Relaxed structures: P63/mmc Mg(0001) on P63/mmc AlTi4N3(0001)

12 cells of Mg(0001) on 13 of AlTi4N3(0001), with [1-100] along [7-5-20]; the film is strained by −1.3% and −1.3% in the plane and +0.8% along its normal. The learned potential PET-MAD placed the film on the substrate, for up to three pairs of terminations. DFT then relaxed up to 6 Å on each side of the interface, with the rest of the substrate held and the rest of the film rigid, and the same atoms of each slab alone.

The interface (Al13Mg60N39Ti52), relaxed in r2SCAN+rVV10:
164
Lattice="-2.9785 10.3178 0 -7.4462 -7.7383 0 0 0 35.84" pbc="T T F"
Al -7.45 -4.304 6.742
Al -4.472 -4.304 6.742
Al -8.939 -1.724 6.742
Al -5.961 -1.724 6.742
Al -2.982 -1.724 6.742
Al -7.45 0.855 6.742
Al -4.472 0.855 6.742
Al -1.493 0.855 6.742
Al -8.939 3.435 6.742
Al -5.961 3.435 6.742
Al -2.982 3.435 6.742
Al -4.472 6.014 6.742
Al -2.982 8.594 6.742
Ti -5.961 -5.16 8.964
Ti -7.45 -2.581 8.964
Ti -4.472 -2.581 8.964
Ti -8.94 -0.001 8.964
Ti -5.961 -0.001 8.964
Ti -2.983 -0.001 8.964
Ti -0.004 -0.001 8.964
Ti -7.45 2.578 8.964
Ti -4.472 2.578 8.964
Ti -1.494 2.578 8.964
Ti -5.961 5.157 8.964
Ti -2.983 5.157 8.964
Ti -4.472 7.737 8.964
N -7.45 -6.019 10.117
N -5.961 -3.44 10.117
N -7.45 -0.861 10.117
N -4.471 -0.861 10.117
N -1.493 -0.861 10.117
N -8.939 1.719 10.117
N -5.961 1.719 10.117
N -2.982 1.719 10.117
N -7.45 4.298 10.117
N -4.471 4.298 10.117
N -1.493 4.298 10.117
N -5.961 6.878 10.117
N -2.982 6.878 10.117
Ti -7.453 -4.3 11.312
Ti -4.474 -4.3 11.312
Ti -8.942 -1.721 11.312
Ti -5.964 -1.721 11.312
Ti -2.985 -1.721 11.312
Ti -7.453 0.859 11.312
Ti -4.474 0.859 11.312
Ti -1.496 0.859 11.312
Ti -8.942 3.438 11.312
Ti -5.964 3.438 11.312
Ti -2.985 3.438 11.312
Ti -4.474 6.018 11.312
Ti -2.985 8.597 11.312
N -5.958 -5.16 12.553
N -7.445 -2.578 12.553
N -4.469 -2.575 12.555
N -8.941 -0.004 12.555
N -5.962 0.002 12.554
N -2.987 0.009 12.554
N -0.009 -0.001 12.553
N -7.455 2.575 12.554
N -4.477 2.585 12.556
N -1.494 2.586 12.554
N -5.962 5.159 12.558
N -2.984 5.161 12.558
N -4.474 7.74 12.557
Ti -7.452 -6.018 13.806
Ti -5.954 -3.44 13.813
Ti -7.45 -0.86 13.818
Ti -4.473 -0.854 13.818
Ti -1.508 -0.855 13.812
Ti -8.947 1.713 13.813
Ti -5.965 1.722 13.82
Ti -2.986 1.733 13.813
Ti -7.447 4.288 13.813
Ti -4.47 4.306 13.819
Ti -1.489 4.311 13.813
Ti -5.963 6.876 13.818
Ti -2.99 6.884 13.818
N -7.413 -4.291 15.023
N -4.462 -4.303 15.035
N -8.919 -1.715 15.033
N -5.941 -1.711 15.021
N -2.996 -1.69 15.034
N -7.461 0.845 15.023
N -4.486 0.886 15.024
N -1.509 0.899 15.025
N -8.956 3.415 15.025
N -5.974 3.426 15.037
N -2.976 3.464 15.037
N -4.475 6.027 15.043
N -3.001 8.598 15.035
Ti -5.915 -5.204 16.125
Ti -0.065 0 16.119
Ti -3 0.078 16.149
Ti -1.458 2.656 16.126
Ti -7.389 -2.577 16.152
Ti -4.445 -2.574 16.158
Ti -8.961 -0.013 16.158
Ti -5.961 0.012 16.158
Ti -7.485 2.539 16.155
Ti -4.469 2.625 16.162
Ti -5.948 5.139 16.161
Ti -2.966 5.2 16.162
Ti -4.509 7.756 16.156
Mg -8.657 -2.593 18.702
Mg -5.593 -1.645 18.696
Mg -2.397 -0.987 18.708
Mg -7.622 0.523 18.697
Mg -4.755 1.206 18.697
Mg -6.906 3.638 18.708
Mg -4.073 4.259 18.678
Mg -6.254 6.555 18.679
Mg -3.156 7.297 18.675
Mg -6.416 -4.504 18.767
Mg -1.884 1.927 18.769
Mg -9.696 2.665 18.775
Mg -7.472 -6.002 21.317
Mg -6.764 -2.949 21.33
Mg -3.768 -2.149 21.302
Mg -8.944 -0.82 21.294
Mg -5.973 0.022 21.322
Mg -3.022 0.82 21.327
Mg -8.145 2.189 21.326
Mg -5.212 3.009 21.296
Mg -2.275 3.87 21.297
Mg -7.474 5.2 21.298
Mg -4.489 6.032 21.272
Mg -3.709 9.04 21.294
Mg -6.23 -4.711 23.877
Mg -8.464 -2.562 23.877
Mg -5.485 -1.702 23.877
Mg -2.507 -0.842 23.877
Mg -7.719 0.448 23.877
Mg -4.741 1.308 23.877
Mg -1.762 2.167 23.877
Mg -9.953 2.597 23.877
Mg -6.975 3.457 23.877
Mg -3.996 4.317 23.877
Mg -6.23 6.466 23.877
Mg -3.251 7.326 23.877
Mg -7.469 -6.001 26.488
Mg -6.724 -2.992 26.488
Mg -3.745 -2.132 26.488
Mg -8.958 -0.842 26.488
Mg -5.979 0.018 26.488
Mg -3.001 0.877 26.488
Mg -8.213 2.167 26.488
Mg -5.235 3.027 26.488
Mg -2.256 3.887 26.488
Mg -7.469 5.177 26.488
Mg -4.49 6.036 26.488
Mg -3.746 9.046 26.488
Mg -6.229 -4.711 29.122
Mg -8.463 -2.562 29.122
Mg -5.485 -1.702 29.122
Mg -2.506 -0.842 29.122
Mg -7.719 0.448 29.122
Mg -4.74 1.307 29.122
Mg -1.762 2.167 29.122
Mg -9.952 2.597 29.122
Mg -6.974 3.457 29.122
Mg -3.995 4.317 29.122
Mg -6.229 6.466 29.122
Mg -3.251 7.326 29.122

The strained slab of P63/mmc Mg(0001) alone (Mg60), relaxed in r2SCAN+rVV10:
60
Lattice="-2.9785 10.3178 0 -7.4462 -7.7383 0 0 0 24" pbc="T T F"
Mg -6.245 -4.71 6.762
Mg -8.479 -2.56 6.762
Mg -5.502 -1.701 6.761
Mg -2.523 -0.842 6.763
Mg -7.735 0.449 6.761
Mg -4.756 1.307 6.761
Mg -1.778 2.168 6.762
Mg -9.969 2.596 6.762
Mg -6.99 3.457 6.761
Mg -4.013 4.316 6.756
Mg -6.245 6.467 6.757
Mg -3.267 7.325 6.757
Mg -7.484 -6 9.395
Mg -6.74 -2.991 9.394
Mg -3.762 -2.132 9.394
Mg -8.974 -0.839 9.394
Mg -5.995 0.019 9.395
Mg -3.016 0.879 9.395
Mg -8.229 2.168 9.394
Mg -5.249 3.028 9.393
Mg -2.272 3.89 9.393
Mg -7.483 5.176 9.393
Mg -4.506 6.038 9.391
Mg -3.763 9.046 9.393
Mg -6.244 -4.711 11.999
Mg -8.477 -2.561 11.999
Mg -5.499 -1.701 11.999
Mg -2.521 -0.842 11.999
Mg -7.733 0.448 11.999
Mg -4.754 1.308 11.999
Mg -1.776 2.168 11.999
Mg -9.967 2.598 11.999
Mg -6.988 3.458 11.999
Mg -4.01 4.317 11.999
Mg -6.244 6.467 11.999
Mg -3.265 7.327 11.999
Mg -7.482 -6.001 14.611
Mg -6.738 -2.991 14.611
Mg -3.759 -2.131 14.611
Mg -8.972 -0.842 14.611
Mg -5.993 0.018 14.611
Mg -3.015 0.878 14.611
Mg -8.227 2.168 14.611
Mg -5.248 3.027 14.611
Mg -2.27 3.887 14.611
Mg -7.482 5.177 14.611
Mg -4.504 6.037 14.611
Mg -3.759 9.046 14.611
Mg -6.243 -4.711 17.244
Mg -8.477 -2.561 17.244
Mg -5.498 -1.701 17.244
Mg -2.52 -0.842 17.244
Mg -7.732 0.448 17.244
Mg -4.754 1.308 17.244
Mg -1.775 2.168 17.244
Mg -9.966 2.598 17.244
Mg -6.988 3.458 17.244
Mg -4.009 4.317 17.244
Mg -6.243 6.467 17.244
Mg -3.265 7.327 17.244

The interface (Al13Mg60N39Ti52), relaxed in r2SCAN+rVV10:
164
Lattice="-2.9785 10.3178 0 -7.4462 -7.7383 0 0 0 35.84" pbc="T T F"
Ti -5.955 -5.165 6.79
Ti -7.444 -2.586 6.79
Ti -4.466 -2.586 6.79
Ti -8.934 -0.006 6.79
Ti -5.955 -0.006 6.79
Ti -2.977 -0.006 6.79
Ti -7.444 2.573 6.79
Ti -4.466 2.573 6.79
Ti -1.487 2.573 6.79
Ti -5.955 5.153 6.79
Ti -2.977 5.153 6.79
Ti -4.466 7.732 6.79
Ti -2.977 10.312 6.79
N -7.445 -4.3 7.924
N -4.466 -4.3 7.924
N -8.934 -1.72 7.924
N -5.956 -1.72 7.924
N -2.977 -1.72 7.924
N -7.445 0.859 7.924
N -4.466 0.859 7.924
N -1.488 0.859 7.924
N -8.934 3.439 7.924
N -5.956 3.439 7.924
N -2.977 3.439 7.924
N -4.466 6.018 7.924
N -2.977 8.597 7.924
Ti -7.446 -6.02 9.155
Ti -5.956 -3.44 9.155
Ti -7.446 -0.861 9.155
Ti -4.467 -0.861 9.155
Ti -1.489 -0.861 9.155
Ti -8.935 1.719 9.155
Ti -5.956 1.719 9.155
Ti -2.978 1.719 9.155
Ti -7.446 4.298 9.155
Ti -4.467 4.298 9.155
Ti -1.489 4.298 9.155
Ti -5.956 6.878 9.155
Ti -2.978 6.877 9.155
N -5.953 -5.16 10.393
N -7.442 -2.581 10.393
N -4.464 -2.581 10.393
N -8.931 -0.001 10.393
N -5.953 -0.001 10.393
N -2.974 -0.001 10.393
N -10.421 2.578 10.393
N -7.442 2.578 10.393
N -4.464 2.578 10.393
N -1.485 2.578 10.393
N -5.953 5.158 10.393
N -2.974 5.158 10.393
N -4.463 7.737 10.393
Ti -7.44 -4.3 11.645
Ti -4.462 -4.303 11.641
Ti -8.932 -1.722 11.648
Ti -5.953 -1.721 11.644
Ti -2.974 -1.724 11.644
Ti -7.443 0.857 11.642
Ti -4.462 0.856 11.644
Ti -1.484 0.857 11.644
Ti -8.931 3.437 11.639
Ti -5.951 3.434 11.643
Ti -2.972 3.435 11.648
Ti -4.464 6.014 11.647
Ti -2.977 8.595 11.644
N -7.439 -6.015 12.844
N -5.954 -3.434 12.847
N -7.45 -0.857 12.849
N -8.939 1.715 12.841
N -5.949 1.715 12.847
N -7.44 4.292 12.841
N -4.457 4.288 12.85
N -4.464 -0.862 12.851
N -1.489 -0.867 12.85
N -2.964 1.72 12.852
N -1.482 4.303 12.851
N -5.954 6.865 12.851
N -2.983 6.872 12.85
Ti -5.944 -5.154 13.986
Ti -7.444 -2.567 14.012
Ti -4.462 -2.584 13.995
Ti -8.954 0 14.002
Ti -5.962 -0.001 13.999
Ti -2.974 0 14.002
Ti -0.002 0.006 13.99
Ti -7.45 2.57 13.984
Ti -4.455 2.567 14.009
Ti -1.471 2.59 14.008
Ti -5.95 5.135 13.999
Ti -2.975 5.152 14.015
Ti -4.477 7.727 14.011
Al -8.929 3.486 16.15
Al -4.351 -4.328 16.193
Al -7.294 -4.219 16.21
Al -8.977 -1.682 16.22
Al -5.892 -1.731 16.217
Al -2.987 -1.673 16.221
Al -7.564 0.833 16.184
Al -4.517 0.791 16.224
Al -1.492 0.952 16.197
Al -5.977 3.259 16.197
Al -2.931 3.428 16.218
Al -4.476 5.938 16.218
Al -3.097 8.698 16.208
Mg -7.431 -1.953 18.64
Mg -2.991 5.069 18.643
Mg -5.2 7.25 18.645
Mg -5.393 -4.016 18.713
Mg -4.47 -0.976 18.651
Mg -1.439 -0.26 18.699
Mg -9.439 0.239 18.668
Mg -6.558 1.268 18.71
Mg -3.768 2.086 18.659
Mg -0.884 2.705 18.671
Mg -6.035 4.422 18.693
Mg -8.915 3.245 18.876
Mg -7.718 -6.594 21.309
Mg -6.985 -3.606 21.291
Mg -3.974 -2.702 21.258
Mg -9.179 -1.44 21.287
Mg -6.212 -0.587 21.256
Mg -3.255 0.307 21.253
Mg -8.42 1.565 21.324
Mg -5.484 2.492 21.287
Mg -2.517 3.313 21.282
Mg -7.702 4.61 21.323
Mg -4.717 5.491 21.289
Mg -3.943 8.467 21.28
Mg -8.199 -4.864 23.865
Mg -5.22 -4.004 23.865
Mg -7.454 -1.854 23.865
Mg -4.475 -0.995 23.865
Mg -1.497 -0.135 23.865
Mg -9.688 0.295 23.865
Mg -6.709 1.155 23.865
Mg -3.731 2.015 23.865
Mg -8.943 3.305 23.865
Mg -5.965 4.164 23.865
Mg -2.986 5.024 23.865
Mg -5.22 7.174 23.865
Mg -7.702 -6.586 26.477
Mg -6.957 -3.576 26.477
Mg -3.979 -2.716 26.477
Mg -9.191 -1.427 26.477
Mg -6.213 -0.567 26.477
Mg -3.234 0.293 26.477
Mg -8.447 1.583 26.477
Mg -5.468 2.442 26.477
Mg -2.49 3.302 26.477
Mg -7.702 4.592 26.477
Mg -4.723 5.452 26.477
Mg -3.979 8.461 26.477
Mg -8.199 -4.864 29.11
Mg -5.22 -4.005 29.11
Mg -7.454 -1.855 29.11
Mg -4.475 -0.995 29.11
Mg -1.497 -0.135 29.11
Mg -9.688 0.295 29.11
Mg -6.709 1.154 29.11
Mg -3.731 2.014 29.11
Mg -8.943 3.304 29.11
Mg -5.965 4.164 29.11
Mg -2.986 5.024 29.11
Mg -5.22 7.173 29.11
